Relaxed crystal structures

SrBr2 (Pnma), relaxed in r2SCAN+rVV10:
{"group": "Pnma", "cell": {"a": 11.279, "b": 4.676, "c": 7.753}, "sites": [["Sr", "4c", 0.1684, 0.25, 0.1376], ["Br", "4c", 0.3781, 0.25, 0.8832], ["Br", "4c", 0.3905, 0.25, 0.3816]]}

SrBr2 (Pnma), relaxed in r2SCAN+rVV10:
{"group": "Pnma", "cell": {"a": 7.955, "b": 4.751, "c": 9.506}, "sites": [["Sr", "4c", 0.2471, 0.25, 0.1143], ["Br", "4c", 0.1433, 0.25, 0.4269], ["Br", "4c", 0.0217, 0.25, 0.8344]]}

Sr2Br3Cl (Pn-3m), relaxed in r2SCAN+rVV10:
{"group": "Pn-3m", "origin": 2, "cell": {"a": 7.261}, "sites": [["Sr", "4b", 0, 0, 0], ["Cl", "2a", 0.25, 0.25, 0.25], ["Br", "6d", 0.25, 0.75, 0.75]]}

TlSrBr3 (Cmcm), relaxed in r2SCAN+rVV10:
{"group": "Cmcm", "cell": {"a": 4.438, "b": 14.025, "c": 11.115}, "sites": [["Tl", "4c", 0, 0.2511, 0.25], ["Sr", "4a", 0, 0, 0], ["Br", "4c", 0, 0.9202, 0.25], ["Br", "8f", 0, 0.6415, 0.0558]]}

Sr3Br5Cl (P4/nmm), relaxed in r2SCAN+rVV10:
{"group": "P4/nmm", "origin": 2, "cell": {"a": 5.155, "c": 21.849}, "sites": [["Sr", "2c", 0.25, 0.25, 0.0765], ["Sr", "2c", 0.25, 0.25, 0.7534], ["Sr", "2c", 0.25, 0.25, 0.4155], ["Cl", "2a", 0.75, 0.25, 0], ["Br", "4f", 0.75, 0.25, 0.162], ["Br", "4f", 0.75, 0.25, 0.331], ["Br", "2b", 0.75, 0.25, 0.5]]}
